Relaxed structures: CaK2Se2

Biaxial strain was applied to CaK2Se2 in the (10-10) plane. Positive strain is tensile. Indices refer to the conventional cell of the ordered crystal (P-3m1). The atoms and the rest of the lattice relaxed, so that the only stress is the imposed one.

CaK2Se2 (P-3m1), relaxed in HSE06 (VASP):
{"group": "P-3m1", "cell": {"a": 4.756, "c": 8.142}, "sites": [["Ca", "1a", 0, 0, 0], ["K", "2d", "1/3", "2/3", 0.3613], ["Se", "2d", "1/3", "2/3", 0.811]]}

CaK2Se2 (P-3m1), relaxed in PBEsol (GPAW):
{"group": "P-3m1", "cell": {"a": 4.7, "c": 7.98}, "sites": [["Ca", "1a", 0, 0, 0], ["K", "2d", "1/3", "2/3", 0.3628], ["Se", "2d", "1/3", "2/3", 0.8122]]}

CaK2Se2 (P-3m1), relaxed in MS0 (VASP):
{"group": "P-3m1", "cell": {"a": 4.774, "c": 8.118}, "sites": [["Ca", "1a", 0, 0, 0], ["K", "2d", "1/3", "2/3", 0.3631], ["Se", "2d", "1/3", "2/3", 0.8097]]}

CaK2Se2 (P-3m1), relaxed in LDA (SIESTA):
{"group": "P-3m1", "cell": {"a": 4.635, "c": 7.808}, "sites": [["Ca", "1a", 0, 0, 0], ["K", "2d", "1/3", "2/3", 0.3661], ["Se", "2d", "1/3", "2/3", 0.8121]]}

CaK2Se2 (P-3m1), -0.8% biaxial strain in the (10-10) plane, relaxed in HSE06 (VASP):
{"group": "C2/m", "cell": {"a": 8.304, "b": 4.718, "c": 8.077, "beta": 90.19}, "sites": [["Ca", "2a", 0, 0, 0], ["K", "4i", 0.165, 0.5, 0.6376], ["Se", "4i", 0.1656, 0.5, 0.1895]]}

CaK2Se2 (P-3m1), -0.8% biaxial strain in the (10-10) plane, relaxed in PBEsol (GPAW):
{"group": "C2/m", "cell": {"a": 8.205, "b": 4.662, "c": 7.917, "beta": 90.13}, "sites": [["Ca", "2a", 0, 0, 0], ["K", "4i", 0.1649, 0.5, 0.6363], ["Se", "4i", 0.166, 0.5, 0.1881]]}

CaK2Se2 (P-3m1), -0.8% biaxial strain in the (10-10) plane, relaxed in r2SCAN (VASP):
{"group": "C2/m", "cell": {"a": 8.286, "b": 4.708, "c": 8.028, "beta": 90.17}, "sites": [["Ca", "2a", 0, 0, 0], ["K", "4i", 0.1649, 0.5, 0.634], ["Se", "4i", 0.1658, 0.5, 0.1904]]}

CaK2Se2 (P-3m1), -0.8% biaxial strain in the (10-10) plane, relaxed in MS0 (VASP):
{"group": "C2/m", "cell": {"a": 8.334, "b": 4.736, "c": 8.052, "beta": 90.19}, "sites": [["Ca", "2a", 0, 0, 0], ["K", "4i", 0.1649, 0.5, 0.6359], ["Se", "4i", 0.1658, 0.5, 0.1907]]}

CaK2Se2 (P-3m1), -0.8% biaxial strain in the (10-10) plane, relaxed in LDA (SIESTA):
{"group": "C2/m", "cell": {"a": 8.092, "b": 4.598, "c": 7.746, "beta": 90.1}, "sites": [["Ca", "2a", 0, 0, 0], ["K", "4i", 0.1647, 0.5, 0.6332], ["Se", "4i", 0.1663, 0.5, 0.188]]}

CaK2Se2 (P-3m1), +0.8% biaxial strain in the (10-10) plane, relaxed in HSE06 (VASP):
{"group": "C2/m", "cell": {"a": 8.177, "b": 4.794, "c": 8.207, "beta": 90.17}, "sites": [["Ca", "2a", 0, 0, 0], ["K", "4i", 0.1683, 0.5, 0.3601], ["Se", "4i", 0.1676, 0.5, 0.8114]]}

CaK2Se2 (P-3m1), +0.8% biaxial strain in the (10-10) plane, relaxed in PBEsol (GPAW):
{"group": "C2/m", "cell": {"a": 8.081, "b": 4.737, "c": 8.045, "beta": 90.12}, "sites": [["Ca", "2a", 0, 0, 0], ["K", "4i", 0.1685, 0.5, 0.3617], ["Se", "4i", 0.1673, 0.5, 0.8126]]}

CaK2Se2 (P-3m1), +0.8% biaxial strain in the (10-10) plane, relaxed in r2SCAN (VASP):
{"group": "C2/m", "cell": {"a": 8.161, "b": 4.784, "c": 8.157, "beta": 90.15}, "sites": [["Ca", "2a", 0, 0, 0], ["K", "4i", 0.1684, 0.5, 0.3642], ["Se", "4i", 0.1674, 0.5, 0.8103]]}

CaK2Se2 (P-3m1), +0.8% biaxial strain in the (10-10) plane, relaxed in MS0 (VASP):
{"group": "C2/m", "cell": {"a": 8.21, "b": 4.813, "c": 8.182, "beta": 90.18}, "sites": [["Ca", "2a", 0, 0, 0], ["K", "4i", 0.1685, 0.5, 0.362], ["Se", "4i", 0.1674, 0.5, 0.81]]}

CaK2Se2 (P-3m1), +0.8% biaxial strain in the (10-10) plane, relaxed in LDA (SIESTA):
{"group": "C2/m", "cell": {"a": 7.967, "b": 4.672, "c": 7.87, "beta": 90.11}, "sites": [["Ca", "2a", 0, 0, 0], ["K", "4i", 0.1688, 0.5, 0.3655], ["Se", "4i", 0.167, 0.5, 0.8121]]}

CaK2Se2 (P-3m1), +1.6% biaxial strain in the (10-10) plane, relaxed in HSE06 (VASP):
{"group": "C2/m", "cell": {"a": 8.123, "b": 4.832, "c": 8.272, "beta": 90.33}, "sites": [["Ca", "2a", 0, 0, 0], ["K", "4i", 0.17, 0.5, 0.3587], ["Se", "4i", 0.1685, 0.5, 0.8119]]}

CaK2Se2 (P-3m1), +1.6% biaxial strain in the (10-10) plane, relaxed in PBEsol (GPAW):
{"group": "C2/m", "cell": {"a": 8.025, "b": 4.775, "c": 8.109, "beta": 90.24}, "sites": [["Ca", "2a", 0, 0, 0], ["K", "4i", 0.1703, 0.5, 0.3605], ["Se", "4i", 0.1679, 0.5, 0.8129]]}

CaK2Se2 (P-3m1), +1.6% biaxial strain in the (10-10) plane, relaxed in r2SCAN (VASP):
{"group": "C2/m", "cell": {"a": 8.105, "b": 4.821, "c": 8.222, "beta": 90.3}, "sites": [["Ca", "2a", 0, 0, 0], ["K", "4i", 0.1703, 0.5, 0.363], ["Se", "4i", 0.1682, 0.5, 0.8106]]}

CaK2Se2 (P-3m1), +1.6% biaxial strain in the (10-10) plane, relaxed in MS0 (VASP):
{"group": "C2/m", "cell": {"a": 8.154, "b": 4.851, "c": 8.247, "beta": 90.33}, "sites": [["Ca", "2a", 0, 0, 0], ["K", "4i", 0.1703, 0.5, 0.3609], ["Se", "4i", 0.1682, 0.5, 0.8104]]}

CaK2Se2 (P-3m1), +1.6% biaxial strain in the (10-10) plane, relaxed in LDA (SIESTA):
{"group": "C2/m", "cell": {"a": 7.908, "b": 4.709, "c": 7.933, "beta": 90.19}, "sites": [["Ca", "2a", 0, 0, 0], ["K", "4i", 0.1708, 0.5, 0.3646], ["Se", "4i", 0.1673, 0.5, 0.8122]]}

CaK2Se2 (P-3m1), +1.6% biaxial strain in the (10-10) plane, other dimensions held, relaxed in HSE06 (VASP):
{"group": "C2/m", "cell": {"a": 8.237, "b": 4.832, "c": 8.272, "beta": 90.0}, "sites": [["Ca", "2a", 0, 0, 0], ["K", "4i", 0.1677, 0.5, 0.3565], ["Se", "4i", 0.1681, 0.5, 0.8125]]}

CaK2Se2 (P-3m1), +1.6% biaxial strain in the (10-10) plane, other dimensions held, relaxed in PBEsol (GPAW):
{"group": "C2/m", "cell": {"a": 8.14, "b": 4.775, "c": 8.109, "beta": 90.0}, "sites": [["Ca", "2a", 0, 0, 0], ["K", "4i", 0.168, 0.5, 0.3583], ["Se", "4i", 0.1677, 0.5, 0.8136]]}

CaK2Se2 (P-3m1), +1.6% biaxial strain in the (10-10) plane, other dimensions held, relaxed in r2SCAN (VASP):
{"group": "C2/m", "cell": {"a": 8.22, "b": 4.821, "c": 8.222, "beta": 90.0}, "sites": [["Ca", "2a", 0, 0, 0], ["K", "4i", 0.1678, 0.5, 0.361], ["Se", "4i", 0.1679, 0.5, 0.8111]]}

CaK2Se2 (P-3m1), +1.6% biaxial strain in the (10-10) plane, other dimensions held, relaxed in MS0 (VASP):
{"group": "C2/m", "cell": {"a": 8.269, "b": 4.851, "c": 8.247, "beta": 90.0}, "sites": [["Ca", "2a", 0, 0, 0], ["K", "4i", 0.1677, 0.5, 0.3589], ["Se", "4i", 0.168, 0.5, 0.8108]]}

CaK2Se2 (P-3m1), +1.6% biaxial strain in the (10-10) plane, other dimensions held, relaxed in LDA (SIESTA):
{"group": "C2/m", "cell": {"a": 8.028, "b": 4.709, "c": 7.933, "beta": 90.0}, "sites": [["Ca", "2a", 0, 0, 0], ["K", "4i", 0.1683, 0.5, 0.3624], ["Se", "4i", 0.1673, 0.5, 0.8127]]}
